Relaxed surfaces of Zn3BeSe4 (R3m)

Miller indices refer to the conventional cell with roughly a = 3.9 Å, c = 38.6 Å. A slab's termination, or an adsorbate's site, needn't be the most stable one. Unless it was free, the lattice is the bulk crystal's, which may come from another functional.

A (11-20) slab (6 Be, 24 Se and 18 Zn atoms), relaxed in r2SCAN:
48
Lattice="6.7899 0 0 2.2633 12.8416 0 0 0 23.7403" pbc="T T F"
Se 6.818 7.028 6.697
Se 2.3 10.396 6.675
Se 2.28 0.956 6.761
Se 4.473 3.726 7.194
Zn 7.06 9.322 7.32
Zn 2.532 12.674 7.354
Zn 4.796 6.063 7.473
Be 2.49 2.912 7.649
Zn 3.304 9.62 8.747
Zn 3.33 0.049 8.758
Zn 7.833 6.259 8.777
Se 5.605 10.433 8.872
Se 5.615 0.863 8.963
Be 5.585 3.094 9.019
Se 3.299 7.171 8.952
Se 1.054 3.8 9.061
Se 2.237 0.871 10.831
Se 6.713 7.121 10.814
Se 2.219 10.404 10.836
Zn 6.749 0.001 10.947
Be 2.205 3.11 10.945
Se 4.467 3.784 10.938
Zn 4.433 6.256 10.949
Zn 6.711 9.574 10.903
Zn 3.354 0.001 12.794
Be 5.6 3.11 12.795
Se 1.072 3.784 12.802
Zn 7.828 6.256 12.792
Zn 3.316 9.574 12.837
Se 5.632 0.871 12.909
Se 3.318 7.121 12.927
Se 5.614 10.404 12.904
Be 2.19 3.094 14.721
Se 4.449 3.8 14.679
Se 2.22 0.863 14.778
Se 6.694 7.171 14.788
Se 2.21 10.433 14.868
Zn 6.725 0.049 14.982
Zn 4.438 6.259 14.964
Zn 6.699 9.62 14.993
Be 5.885 2.912 16.091
Zn 1.401 6.063 16.268
Zn 3.665 9.322 16.42
Zn 5.927 12.674 16.386
Se 1.078 3.726 16.546
Se 5.675 0.956 16.979
Se 3.423 7.028 17.043
Se 5.694 10.396 17.066

A (1 0 -1 16) slab (6 Be, 24 Se and 18 Zn atoms), relaxed in r2SCAN with the first 16 atoms held:
48
Lattice="3.9201 0 0 0 22.1979 0 0 0 24.0258" pbc="T T F"
Se 0 20.896 10.898
Be 1.96 2.754 11.049
Zn 1.96 13.858 11.04
Se 0 15.288 10.981
Zn 1.96 19.468 10.955
Zn 1.96 8.245 11.13
Se 0 9.678 11.066
Se 0 4.059 11.164
Zn 0 0.039 12.919
Se 1.96 1.467 12.862
Se 1.96 18.057 12.945
Be 0 5.523 13.013
Se 1.96 12.447 13.03
Zn 0 16.628 13.004
Se 1.96 6.828 13.128
Zn 0 11.015 13.094
Se 0 15.363 6.81
Se 0 4.168 6.918
Se 0 9.723 6.856
Se 0 21 7.294
Zn 1.96 8.582 7.532
Zn 1.96 14.214 7.475
Zn 1.96 3.039 7.592
Be 1.96 20.002 7.73
Zn 0 10.97 8.941
Zn 0 16.664 8.861
Se 1.96 18.151 8.882
Zn 0 5.366 9.047
Se 1.96 12.428 9.048
Be 0 0.068 9.126
Se 1.96 6.823 9.136
Se 1.96 1.334 9.272
Se 0 4.243 14.824
Zn 1.96 2.791 14.948
Se 0 20.856 14.928
Be 1.96 8.195 15.007
Se 0 9.447 14.969
Se 0 15.193 15.035
Zn 1.96 19.399 15.041
Zn 1.96 13.714 15.139
Be 0 11.136 16.344
Zn 0 6.014 16.414
Zn 0 0.473 16.472
Zn 0 17.037 16.543
Se 1.96 12.049 16.918
Se 1.96 7.194 16.993
Se 1.96 1.637 17.093
Se 1.96 18.207 17.161
